Relaxed structures from a DFT study of the aqueous oxidation of the Si-Si bond of Si(SiH3)(OH)2-SiH3 (a cluster model of silicon) by H2O2; 3 further explicit waters, multistep oxidation

They can include metastable forms and fragments. Learned potentials proposed many of the starting structures.

The reactants' complex (16 H, 7 O and 3 Si atoms, singlet), relaxed in B3LYP-D4 in a continuum of water:
26
pbc="F F F"
O 1.074 0.493 0.8
Si 0.88 0.215 -0.831
O -0.658 -0.352 -1.141
Si 2.31 -1.512 -1.546
Si 1.213 2.307 -1.855
O -1.414 -2.097 0.846
O -2.511 -1.376 1.441
O -1.433 1.091 1.893
O -2.512 1.519 -0.627
O 0.917 -1.714 2.303
H 1.14 -0.314 1.386
H -1.402 0.309 -1.049
H 2.198 -1.706 -3.016
H 3.723 -1.186 -1.219
H 1.949 -2.789 -0.871
H 0.328 3.334 -1.242
H 0.913 2.227 -3.309
H 2.626 2.74 -1.689
H -1.199 -1.565 0.034
H -2.103 -0.511 1.713
H -1.45 1.552 2.745
H -0.487 1.026 1.629
H -2.303 1.517 0.334
H -3.423 1.195 -0.69
H 0.073 -1.986 1.872
H 1.55 -2.417 2.089

The products' complex (16 H, 7 O and 3 Si atoms, singlet), relaxed in B3LYP-D4 in a continuum of water:
26
pbc="F F F"
O -1.221 0.206 -0.529
Si 0.164 -0.688 -0.56
O 0.976 -0.534 0.87
Si -0.439 -2.901 -1.012
Si 1.954 1.114 -2.468
O -0.528 -1.17 2.994
O 1.192 -0.123 -1.694
O -2.831 -0.49 1.659
O -0.74 2.794 -0.071
O 1.551 2.176 1.31
H -1.116 1.194 -0.391
H 0.475 -0.799 1.695
H 0.775 -3.757 -1.078
H -1.162 -2.997 -2.307
H -1.323 -3.415 0.067
H 0.978 2.174 -2.815
H 3.009 1.681 -1.594
H 2.567 0.571 -3.702
H -1.423 -1.003 2.607
H 0.122 2.701 0.407
H -3.413 -1.227 1.421
H -0.511 -2.118 3.199
H -2.374 -0.246 0.822
H -0.525 3.254 -0.897
H 2.377 2.402 0.856
H 1.467 1.201 1.214

An intermediate (16 H, 7 O and 3 Si atoms, singlet), relaxed in B3LYP-D4 in a continuum of water:
26
pbc="F F F"
O 0.259 0.337 1.933
Si 1.168 -0.402 0.681
O 1.528 -1.769 1.739
Si 3.409 0.299 0.434
Si 0.112 -1.77 -0.942
O 0.944 2.35 0.194
O 0.574 1.066 -0.393
O -1.856 1.506 -0.763
O -2.875 0.187 -2.769
O -2.423 0.647 1.587
H 0.42 -0.067 2.799
H 2.137 -2.421 1.364
H 3.887 1.029 1.646
H 4.307 -0.887 0.3
H 3.685 1.174 -0.74
H 0.974 -2.957 -1.213
H -1.174 -2.295 -0.397
H -0.199 -1.155 -2.264
H 0.605 2.253 1.106
H -2.229 1.159 0.125
H -2.256 0.967 -1.523
H -0.821 1.297 -0.686
H -3.643 -0.352 -2.518
H -2.222 -0.452 -3.101
H -2.847 -0.226 1.607
H -1.467 0.481 1.796

An intermediate (16 H, 7 O and 3 Si atoms, singlet), relaxed in B3LYP-D4 in a continuum of water:
26
pbc="F F F"
O -1.004 0.593 -0.667
Si -0.067 -0.195 1.036
O 1.336 0.476 0.363
Si -0.665 -2.338 0.257
Si -1.608 1.166 2.19
O 0.644 -0.692 2.576
O 1.677 -1.71 2.364
O -0.275 3.141 -1.144
O 2.234 -0.364 -2.103
O -0.342 -0.687 -2.911
H -0.818 0.122 -1.531
H 2.092 0.468 0.971
H -0.837 -3.275 1.401
H -1.947 -2.317 -0.497
H 0.371 -2.911 -0.646
H -1.331 1.279 3.647
H -2.973 0.59 2.034
H -1.635 2.541 1.622
H -0.516 -0.161 -3.706
H 1.36 -2.43 2.939
H -0.85 3.771 -0.68
H 0.603 3.284 -0.757
H 2.701 -1.202 -1.968
H 1.965 -0.072 -1.199
H -0.752 1.543 -0.834
H 0.636 -0.617 -2.756
